Relaxed structures from a DFT study of a free-standing 0.22 nm thick (111) film of Rh (Fm-3m); 1 atomic layer

They can include metastable forms, forms that only their symmetry keeps from distorting, and reference structures, such as a clean host or a free molecule. Many lattices were held, and may come from another functional.

A film (1 Rh atom), relaxed in PBEsol:
1
Lattice="2.6902 0 0 1.3451 2.3298 0 0 0 15" pbc="T T F"
Rh 0 0 7.5

A film (1 Rh atom), relaxed in r2SCAN:
1
Lattice="2.6902 0 0 1.3451 2.3298 0 0 0 15" pbc="T T F"
Rh 0 0 7.5

A film (1 Rh atom, net moment 1.5 μB), relaxed in r2SCAN:
1
Lattice="2.6902 0 0 1.3451 2.3298 0 0 0 15" pbc="T T F"
Rh 0 0 7.5
